Relaxed surfaces of InGaP2 (P-4m2)

Miller indices refer to the conventional cell with roughly a = 4.0 Å, c = 5.8 Å. A slab's termination, or an adsorbate's site, needn't be the most stable one. Unless it was free, the lattice is the bulk crystal's, which may come from another functional.

A (001) slab (4 Ga, 4 In and 8 P atoms), relaxed in r2SCAN+rVV10:
16
Lattice="5.6407 0 0 0 5.6407 0 0 0 25.741" pbc="T T F"
Ga 2.82 0 8.267
P 4.364 1.544 8.364
P 1.276 4.097 8.364
In 0 0 10.007
In 2.82 2.82 10.007
P 1.408 1.412 11.567
P 4.233 4.228 11.567
Ga 2.82 0 12.87
Ga 0 2.82 12.87
P 4.233 1.412 14.174
P 1.408 4.228 14.174
In 0 0 15.734
In 2.82 2.82 15.734
P 1.276 1.544 17.377
P 4.364 4.097 17.377
Ga 2.82 0 17.474

A (001) slab with In4P4 beyond the crystal's formula (2 Ga, 6 In and 8 P atoms), relaxed in r2SCAN+rVV10:
16
Lattice="5.6407 0 0 0 5.6407 0 0 0 31.4415" pbc="T T F"
In 2.457 0.01 8.925
P 3.259 0.789 11.431
P 1.678 4.849 11.431
In 2.469 2.819 12.848
In 5.289 5.639 12.848
P 1.016 1.451 14.416
P 3.92 4.188 14.416
Ga 5.289 2.819 15.721
Ga 2.468 5.64 15.721
P 3.92 1.451 17.025
P 1.016 4.188 17.025
In 2.468 2.819 18.594
In 5.288 5.64 18.594
P 1.678 0.789 20.01
P 3.258 4.849 20.01
In 2.474 0.005 22.516

A (001) slab with P2 beyond the crystal's formula (4 Ga, 4 In and 10 P atoms, net moment 2 μB), relaxed in r2SCAN+rVV10:
18
Lattice="5.6407 0 0 0 5.6407 0 0 0 28.8363" pbc="T T F"
In 5.186 0.664 8.773
P 3.226 2.644 9.025
P 1.726 1.506 10.233
P 4.353 4.134 10.255
Ga 0.275 2.872 11.571
Ga 2.971 5.602 11.572
P 4.463 1.396 12.801
P 1.62 4.238 12.937
In 0.163 0 14.418
In 3.106 2.82 14.418
P 1.62 1.403 15.9
P 4.463 4.245 16.035
Ga 2.971 0.038 17.264
Ga 0.275 2.769 17.265
P 4.353 1.506 18.581
P 1.726 4.134 18.603
P 3.226 2.997 19.812
In 5.186 4.976 20.063

A (001) slab with In2P4 beyond the crystal's formula (4 Ga, 6 In and 12 P atoms, net moment 1.9 μB), relaxed in r2SCAN+rVV10:
22
Lattice="5.6407 0 0 0 5.6407 0 0 0 28.8363" pbc="T T F"
P 4.891 2.07 7.313
P 0.75 3.571 7.313
In 0 0 8.678
In 2.82 2.82 8.678
P 1.475 1.345 10.262
P 4.165 4.296 10.262
Ga 0 2.82 11.492
Ga 2.82 0 11.635
P 4.249 1.429 12.869
P 1.392 4.212 12.869
In 0 0 14.418
In 2.82 2.82 14.418
P 1.392 1.429 15.967
P 4.249 4.212 15.967
Ga 2.82 0 17.201
Ga 0 2.82 17.344
P 4.165 1.345 18.574
P 1.475 4.296 18.574
In 0 0 20.158
In 2.82 2.82 20.158
P 0.75 2.07 21.523
P 4.891 3.571 21.523

A (001) slab (4 Ga, 4 In and 8 P atoms), relaxed in r2SCAN+rVV10:
16
Lattice="5.6407 0 0 0 5.6407 0 0 0 25.741" pbc="T T F"
In 0 0 8.235
P 1.659 1.659 8.602
P 3.982 3.982 8.602
Ga 2.82 0 9.993
Ga 0 2.82 9.993
P 4.236 1.405 11.322
P 1.405 4.236 11.322
In 0 0 12.87
In 2.82 2.82 12.87
P 1.405 1.405 14.419
P 4.236 4.236 14.419
Ga 2.82 0 15.748
Ga 0 2.82 15.748
P 3.982 1.659 17.139
P 1.659 3.982 17.139
In 0 0 17.506

A (001) slab with In2 beyond the crystal's formula (4 Ga, 6 In and 8 P atoms), relaxed in r2SCAN+rVV10:
18
Lattice="5.6407 0 0 0 5.6407 0 0 0 25.741" pbc="T T F"
In 2.526 3.096 6.9
In 0.533 5.07 7.571
P 1.447 1.495 8.678
P 4.115 4.161 8.697
Ga 2.823 0.052 10.012
Ga 5.569 2.772 10.013
P 1.369 4.24 11.274
P 4.209 1.398 11.369
In 2.79 2.866 12.851
In 5.611 5.595 12.89
P 1.389 1.422 14.372
P 4.19 4.221 14.467
Ga 2.749 0.048 15.727
Ga 0.003 2.769 15.729
P 1.295 4.3 17.044
P 4.267 1.325 17.063
In 3.354 3.392 18.17
In 5.346 5.366 18.841

A (001) slab with In2 beyond the crystal's formula (4 Ga, 6 In and 8 P atoms, net moment 2 μB), relaxed in r2SCAN+rVV10:
18
Lattice="5.6407 0 0 0 5.6407 0 0 0 25.741" pbc="T T F"
In 2.567 3.041 6.985
In 0.563 5.03 7.482
P 1.399 1.453 8.679
P 4.146 4.199 8.694
Ga 2.814 0.048 10.013
Ga 5.562 2.774 10.013
P 1.364 4.235 11.278
P 4.192 1.407 11.367
In 2.776 2.864 12.863
In 5.597 5.597 12.878
P 1.372 1.414 14.374
P 4.184 4.226 14.463
Ga 2.742 0.046 15.728
Ga 5.634 2.772 15.728
P 1.325 4.262 17.047
P 4.22 1.367 17.062
In 3.383 3.431 18.259
In 5.387 5.42 18.756

A (113) slab (14 Ga, 14 In and 28 P atoms), relaxed in r2SCAN+rVV10 with the first 22 atoms held:
56
Lattice="10.5849 0 0 -3.006 10.8736 0 0 0 25.3711" pbc="T T F"
P 7.661 0.655 10.817
P 6.158 6.092 10.817
Ga 8.362 5.238 11.11
Ga 6.859 10.675 11.11
P 0.734 1.666 11.402
P -0.769 7.103 11.402
In 3.07 0.849 11.898
In 1.567 6.285 11.898
P 4.655 2.75 12.393
P 3.152 8.187 12.393
Ga 6.859 1.896 12.686
Ga 5.356 7.333 12.686
P 8.312 3.761 12.978
P 6.809 9.198 12.978
In 0.064 2.944 13.474
In -1.439 8.381 13.474
P 1.649 4.845 13.969
P 0.146 10.282 13.969
Ga 3.853 3.991 14.261
Ga 2.351 9.428 14.261
P 6.809 0.419 14.554
P 5.306 5.856 14.554
P 1.631 2.248 7.511
In 10.199 0.789 7.82
P 5.348 2.82 8.037
P -0.462 6.387 7.965
P 3.378 8.273 8.034
Ga 3.574 1.324 8.395
Ga 1.836 6.555 8.527
In 7.738 2.066 8.576
In 5.607 7.756 9.016
P -1.205 4.482 9.083
P 7.517 9.441 9.117
Ga -0.922 8.343 9.434
Ga 0.817 3.232 9.545
P 0.592 10.283 9.761
P 2.411 4.875 9.972
In 4.794 4.044 10.193
In 3.008 9.617 10.244
In 6.078 10.354 15.125
In 7.654 4.936 15.185
P 0.125 1.343 15.407
P -1.205 6.823 15.608
Ga 2.347 0.76 15.83
Ga 1.064 5.968 15.934
P 3.382 2.88 16.334
P 2.328 8.031 16.251
In 4.775 7.491 16.356
In 6.292 1.603 16.845
Ga -0.396 3.03 16.877
Ga -1.953 8.576 16.951
P 7.935 3.559 17.348
P 6.371 9.081 17.349
P 1.684 4.087 17.407
In 1.676 10.178 17.568
P -0.807 10.371 17.864

A (113) slab (14 Ga, 14 In and 28 P atoms), relaxed in r2SCAN+rVV10 with the first 22 atoms held:
56
Lattice="5.6407 0 0 0 20.4045 0 0 0 25.3711" pbc="T T F"
P 1.41 7.558 10.817
P 4.231 17.761 10.817
Ga 2.82 9.456 11.11
Ga 0 19.658 11.11
P 4.231 1.151 11.402
P 1.41 11.353 11.402
In 0 3.185 11.898
In 2.82 13.387 11.898
P 4.231 5.219 12.393
P 1.41 15.422 12.393
Ga 0 7.117 12.686
Ga 2.82 17.319 12.686
P 4.231 9.014 12.978
P 1.41 19.216 12.978
In 2.82 0.846 13.474
In 0 11.048 13.474
P 1.41 2.88 13.969
P 4.231 13.083 13.969
Ga 2.82 4.778 14.261
Ga 0 14.98 14.261
P 1.41 6.675 14.554
P 4.231 16.877 14.554
P 3.917 2.016 7.482
In 4.837 20.041 7.781
P 4.133 5.78 8.033
P 2.194 11.485 7.954
P 1.611 15.794 8.031
Ga 5.211 3.703 8.394
Ga 2.745 13.778 8.502
In 2.967 17.949 8.592
In 5.178 7.855 8.987
P 3.887 10.254 9.098
P 1.359 19.956 9.181
Ga 2.748 1.49 9.48
Ga 0.186 11.706 9.467
P 1.405 3.441 9.814
P 4.56 13.681 9.908
In 2.828 5.498 10.22
In 0.208 15.87 10.189
In 2.828 8.735 15.151
In 0.208 18.768 15.182
P 4.56 0.552 15.463
P 1.405 10.793 15.558
Ga 0.186 2.528 15.904
Ga 2.748 12.743 15.891
P 1.359 14.682 16.19
P 3.887 3.979 16.274
In 5.178 6.379 16.384
In 2.967 16.689 16.779
Ga 2.745 0.456 16.869
Ga 5.211 10.531 16.977
P 4.133 8.453 17.338
P 1.611 18.844 17.34
P 2.194 2.748 17.418
In 4.837 14.597 17.59
P 3.917 12.217 17.889

A (113) slab (7 Ga, 7 In and 14 P atoms), relaxed in r2SCAN+rVV10 with the first 10 atoms held:
28
Lattice="5.6407 0 0 2.8204 10.2022 0 0 0 24.8755" pbc="T T F"
Ga 5.641 7.117 10.614
P 4.231 9.014 10.906
In 2.82 0.846 11.402
P 1.41 2.88 11.898
Ga 2.82 4.778 12.19
P 7.051 6.675 12.482
In 2.82 8.709 12.978
P 4.231 0.541 13.474
Ga 5.641 2.439 13.766
P 4.231 4.336 14.058
P 5.004 9.081 7.416
P 1.415 3.135 7.507
Ga 2.691 1.162 7.988
In 2.347 5.374 8.326
P 6.689 7.839 8.555
Ga 3.006 9.267 8.953
P 4.507 1.05 9.379
In 5.713 3.227 9.739
P 4.162 5.261 10.179
In 5.753 6.265 14.704
P 4.264 8.348 15.028
Ga 2.729 0.099 15.386
P 1.354 2.042 15.657
In 2.941 4.013 16.267
Ga 2.437 8.111 16.484
P 7.122 6.024 16.847
In 4.831 1.957 17.04
P 6.753 9.809 17.37

A (100) slab (6 Ga, 6 In and 12 P atoms), relaxed in r2SCAN+rVV10 with the first 8 atoms held:
24
Lattice="3.9886 0 0 0 5.7005 0 0 0 36.2773" pbc="T T F"
In 0 0 15.147
P 1.994 1.548 15.147
Ga 1.994 2.85 17.142
P 0 4.153 17.142
In 0 0 19.136
P 1.994 1.548 19.136
Ga 1.994 2.85 21.13
P 0 4.153 21.13
P 1.994 1.741 7.01
In 0 0.38 7.564
Ga 1.994 2.831 9.111
P 0 4.145 9.141
P 1.994 1.559 11.151
In 0 5.698 11.169
Ga 1.994 2.842 13.148
P 0 4.147 13.155
P 1.994 1.534 23.101
In 0 5.684 23.148
Ga 1.994 2.844 25.068
P 0 4.157 25.164
P 1.994 1.507 27.051
In 0 5.662 27.246
Ga 1.994 3.208 28.656
P 0 4.235 29.377

A (112) slab (10 Ga, 10 In and 20 P atoms), relaxed in r2SCAN+rVV10 with the first 16 atoms held:
40
Lattice="5.6407 0 0 0 8.0196 0 0 0 32.5554" pbc="T T F"
P 1.41 4.028 13.184
Ga 2.82 2.111 13.271
In 2.82 6.12 13.271
P 1.41 0.193 13.357
P 4.231 2.045 15.189
Ga 0 0.127 15.275
In 0 4.137 15.275
P 4.231 6.229 15.362
P 1.41 0.061 17.194
In 2.82 2.153 17.28
Ga 2.82 6.163 17.28
P 1.41 4.245 17.366
P 4.231 6.097 19.199
In 0 0.169 19.285
Ga 0 4.179 19.285
P 4.231 2.261 19.371
P 4.203 1.947 6.955
P 3.947 6.191 7.146
In 5.258 4.114 7.631
Ga 5.238 0.02 7.726
In 2.836 2.071 9.124
Ga 2.822 6.072 9.233
P 1.417 7.993 9.189
P 1.418 4.162 9.365
P 4.23 6.016 11.176
In 5.627 0.107 11.287
P 4.184 2.18 11.314
Ga 5.626 4.08 11.288
P 1.363 4.109 21.242
Ga 2.806 2.209 21.268
In 2.807 6.182 21.268
P 1.41 0.273 21.38
P 4.239 2.127 23.19
Ga 0.002 0.217 23.323
In 0.016 4.218 23.431
P 4.238 6.316 23.367
Ga 2.418 6.269 24.829
In 2.437 2.175 24.924
P 1.127 0.098 25.41
P 1.383 4.342 25.6
